Relaxed surfaces of TaMnSb (F-43m)

Miller indices refer to the conventional cell with roughly a = 6.0 Å. A slab's termination, or an adsorbate's site, needn't be the most stable one. Unless it was free, the lattice is the bulk crystal's, which may come from another functional.

A (111) slab (4 Mn, 4 Sb and 4 Ta atoms, net moment 5.2 μB), relaxed in r2SCAN with the first 6 atoms held:
12
Lattice="4.2699 0 0 -2.1349 3.6978 0 0 0 27.1022" pbc="T T F"
Sb 2.135 1.233 10.936
Mn 0 0 11.808
Ta 0 2.465 12.68
Sb 0 0 14.423
Mn 0 2.465 15.294
Ta 2.135 1.233 16.166
Sb 0 2.465 7.474
Mn 2.135 1.233 8.281
Ta 0 0 9.228
Sb 0 2.465 17.912
Mn 2.135 1.233 18.84
Ta 0 0 19.663

A (110) slab (5 Mn, 5 Sb and 5 Ta atoms, net moment 9 μB), relaxed in r2SCAN:
15
Lattice="4.2699 0 0 0 6.0385 0 0 0 23.4398" pbc="T T F"
Mn 2.135 1.426 7.301
Sb 0 3.049 7.389
Ta 0 5.885 7.569
Ta 2.135 3.053 9.547
Sb 2.135 0.041 9.619
Mn 0 4.583 9.581
Ta 0 0.06 11.72
Mn 2.135 1.562 11.72
Sb 0 3.067 11.72
Sb 2.135 0.041 13.821
Ta 2.135 3.053 13.893
Mn 0 4.583 13.859
Ta 0 5.885 15.871
Mn 2.135 1.426 16.139
Sb 0 3.049 16.05

A (100) slab (8 Mn, 8 Sb and 8 Ta atoms, net moment 8.2 μB), relaxed in r2SCAN:
24
Lattice="6.0385 0 0 0 6.0385 0 0 0 26.977" pbc="T T F"
Mn 1.51 4.529 7.545
Sb 3.075 0.056 8.911
Sb 5.983 2.963 8.911
Ta 6.009 0.03 9.049
Ta 3.049 2.99 9.049
Mn 1.51 1.51 10.461
Mn 4.529 4.529 10.461
Ta 0.001 3.02 11.955
Sb 3.017 3.021 12.019
Sb 0.002 6.036 12.019
Ta 3.018 6.038 11.955
Mn 4.529 1.51 13.487
Mn 1.51 4.529 13.49
Sb 3.021 0.002 14.958
Ta 6.038 0.001 15.022
Ta 3.02 3.018 15.022
Sb 6.036 3.017 14.958
Mn 1.51 1.51 16.516
Mn 4.529 4.529 16.516
Ta 0.03 3.049 17.928
Ta 2.99 6.009 17.928
Sb 2.963 3.075 18.066
Sb 0.056 5.983 18.066
Mn 4.529 1.51 19.432

A (331) slab (8 Mn, 8 Sb and 8 Ta atoms, net moment 12.9 μB), relaxed in r2SCAN with the first 10 atoms held:
24
Lattice="4.2699 0 0 2.1349 9.306 0 0 0 25.29" pbc="T T F"
Mn 2.135 8.326 10.567
Ta 4.27 6.857 10.913
Sb 4.27 3.918 11.606
Mn 2.135 2.449 11.952
Ta 4.27 0.98 12.299
Sb 2.135 7.347 12.991
Mn 4.27 5.877 13.338
Ta 2.135 4.408 13.684
Sb 2.135 1.469 14.377
Mn 0 0 14.723
Sb 4.27 2.749 7.509
Mn 2.135 1.241 7.741
Ta 2.135 9.127 8.332
Sb 2.135 6.359 8.79
Mn 4.27 4.855 9.089
Ta 2.135 3.343 9.515
Sb 2.135 0.455 10.295
Ta 4.27 7.826 15.106
Sb 4.27 4.865 15.738
Mn 2.135 3.388 16.124
Ta 4.27 1.916 16.441
Sb 2.135 8.399 17.201
Mn 4.27 6.758 17.652
Ta 2.135 5.118 17.784

A (210) slab (16 Mn, 16 Sb and 16 Ta atoms, net moment 24 μB), relaxed in r2SCAN:
48
Lattice="6.0385 0 0 0 13.5025 0 0 0 25.702" pbc="T T F"
Mn 4.3 2.367 7.388
Sb 2.921 0.022 8.036
Sb 6.038 6.813 8.072
Ta 0.059 0.124 8.286
Ta 3.148 6.907 8.356
Mn 1.681 4.725 8.609
Mn 4.632 11.472 8.609
Sb 0.02 2.787 9.492
Ta 0.096 9.353 9.49
Sb 3.053 9.517 9.484
Ta 3.031 2.654 9.574
Mn 1.434 0.669 10.169
Mn 4.516 7.438 10.183
Ta 0.012 5.451 10.81
Sb 6.006 12.119 10.842
Ta 2.995 12.188 10.797
Sb 3.024 5.402 10.871
Mn 4.515 3.391 11.508
Mn 1.485 10.121 11.47
Sb 3.002 1.333 12.213
Ta 6.003 1.35 12.163
Ta 2.99 8.114 12.181
Sb 6.022 8.112 12.218
Mn 4.495 12.816 12.848
Mn 1.476 6.087 12.854
Ta 2.983 4.051 13.539
Sb 6.022 4.068 13.489
Sb 3.003 10.792 13.484
Ta 6.009 10.789 13.522
Mn 1.496 2.01 14.194
Mn 4.504 8.782 14.232
Sb 0.005 -0.001 14.832
Ta 6.014 6.715 14.905
Sb 2.987 6.784 14.86
Ta 3.032 13.453 14.892
Mn 4.454 4.732 15.533
Mn 1.497 11.466 15.519
Ta 0.012 2.747 16.129
Sb 3.04 2.614 16.21
Sb 0.034 9.387 16.218
Ta 3.115 9.551 16.212
Mn 4.7 0.676 17.093
Mn 1.612 7.432 17.093
Ta 0.129 11.996 17.346
Ta 3.078 5.277 17.416
Sb 3.018 12.091 17.63
Sb 5.94 5.379 17.666
Mn 1.281 3.034 18.314
